Relaxed structures: CaSnO3/PbTi0.25Ge0.75O3 on GdScO3(001)

Each layer is strained to the substrate's lattice, and an alloy is one ordered cell. In a superlattice, the layers' middles were held while the interfaces relaxed.

Bulk PbTi0.25Ge0.75O3, strained in its (001) plane, started from a⁻a⁻c⁻ tilts (PbTi0.25Ge0.75O3), relaxed in r2SCAN:
{"group": "P-1", "cell": {"a": 5.601, "b": 5.601, "c": 7.564, "alpha": 90.0, "beta": 90.0, "gamma": 90.0}, "sites": [["Ge", "1b", 0, 0, 0.5], ["Ge", "1e", 0.5, 0.5, 0], ["Ge", "1h", 0.5, 0.5, 0.5], ["O", "2i", 0.0011, 0.0003, 0.2563], ["O", "2i", 0.25, 0.7496, 0.5007], ["O", "2i", 0.2504, 0.25, 0.5011], ["O", "2i", 0.2545, 0.2548, 0.999], ["O", "2i", 0.2548, 0.7455, 0.9994], ["O", "2i", 0.498, 0.4996, 0.253], ["Pb", "2i", 0.0005, 0.5001, 0.2537], ["Pb", "2i", 0.4997, 0, 0.7464], ["Ti", "1a", 0, 0, 0]]}

A superlattice of the two layers (11 Ca, 10 Ge, 72 O, 13 Pb, 11 Sn and 3 Ti atoms), relaxed in r2SCAN:
120
Lattice="5.601 0 0 0 5.601 0 -0.0002 -0.0003 46.2919" pbc="T T T"
Ge 2.785 2.77 0.131
Sn 5.559 5.572 0.09
O 3.993 1.34 0.424
O 4.243 4.027 0.425
Ca 5.568 2.582 1.937
Ca 2.792 5.358 1.948
O 0.48 0.181 2.023
O 2.311 2.943 1.953
O 3.865 1.072 3.57
O 4.505 3.884 3.556
Sn 2.81 2.787 3.951
Sn 5.566 5.595 3.982
O 1.678 4.464 4.336
O 1.104 1.669 4.359
Ca 2.726 0.266 5.907
O 3.369 2.586 5.926
Ca 0.06 3.062 5.919
O 5.017 5.381 5.938
O 1.119 1.673 7.471
O 1.682 4.473 7.471
Sn 0 0 7.895
Sn 2.8 2.801 7.895
O 3.919 1.128 8.319
O 4.482 3.928 8.319
O 0.574 0.209 9.868
Ca 5.538 2.53 9.868
O 2.226 3.01 9.868
Ca 2.864 5.331 9.868
O 3.919 1.128 11.418
O 4.482 3.928 11.418
Sn 0 0 11.842
Sn 2.8 2.8 11.842
O 1.119 1.673 12.266
O 1.682 4.473 12.266
Ca 2.737 0.27 13.816
O 3.375 2.591 13.816
Ca 0.063 3.071 13.816
O 5.027 5.392 13.816
O 1.117 1.669 15.341
O 1.676 4.474 15.37
Sn 5.59 0.008 15.777
Sn 2.795 2.796 15.779
O 3.907 1.124 16.207
O 4.471 3.935 16.224
O 0.55 0.23 17.738
O 2.223 2.979 17.74
Ca 5.519 2.557 17.79
Ca 2.839 5.313 17.753
O 3.904 1.141 19.324
O 4.431 3.949 19.375
Sn 5.594 0.01 19.693
Sn 2.742 2.769 19.72
O 1.667 4.491 19.971
O 1.008 1.754 20.103
O 3.195 2.811 21.747
O 5.355 5.454 21.741
Pb 2.776 0.007 21.78
Ca 5.575 2.999 21.844
O 1.386 1.456 23.408
O 1.45 4.137 23.424
Ti 0.009 0.146 23.59
Ge 2.807 2.872 23.593
O 4.205 1.395 23.714
O 4.215 4.113 23.776
O 2.677 2.661 25.501
Pb 5.492 3 25.525
Pb 2.926 0.147 25.564
O 0.129 5.531 25.554
O 4.279 1.248 27.34
O 4.105 4.042 27.315
Ge 0.134 0.142 27.385
Ge 2.671 2.919 27.381
O 1.514 1.386 27.476
O 1.323 4.19 27.454
O 5.575 5.544 29.225
Pb 2.872 0.144 29.271
O 2.877 2.724 29.258
Pb 5.477 2.929 29.255
Ti 0 0 31.165
O 1.426 1.426 31.165
O 4.175 1.426 31.165
Ge 2.8 2.8 31.165
O 1.426 4.175 31.165
O 4.175 4.175 31.165
O 0 0 33.103
Pb 2.8 0 33.083
Pb 0 2.8 33.083
O 2.801 2.8 33.078
Ge 0 0 34.947
O 1.402 1.401 34.946
O 4.2 1.402 34.947
Ge 2.8 2.8 34.947
O 1.401 4.199 34.947
O 4.199 4.2 34.947
O 0 0 36.79
Pb 2.8 0 36.81
Pb 0 2.8 36.81
O 2.8 2.8 36.815
O 1.436 1.49 38.742
O 4.202 1.46 38.716
Ge 2.819 2.763 38.731
O 1.453 4.234 38.718
O 4.189 4.206 38.71
Ti 5.521 5.542 38.723
Pb 0.194 2.639 40.615
O 2.764 2.933 40.636
Pb 2.628 5.439 40.636
O 0.035 0.073 40.664
O 4.351 1.442 42.41
Ge 3.018 2.677 42.546
O 4.059 4.243 42.452
Ge 5.413 5.478 42.513
O 1.54 1.655 42.578
O 1.29 4.448 42.591
O 5.435 0.159 44.355
Pb 0.209 2.699 44.354
O 2.99 2.926 44.442
Pb 2.659 5.458 44.375
O 1.301 1.617 46.174
O 1.585 4.314 46.183
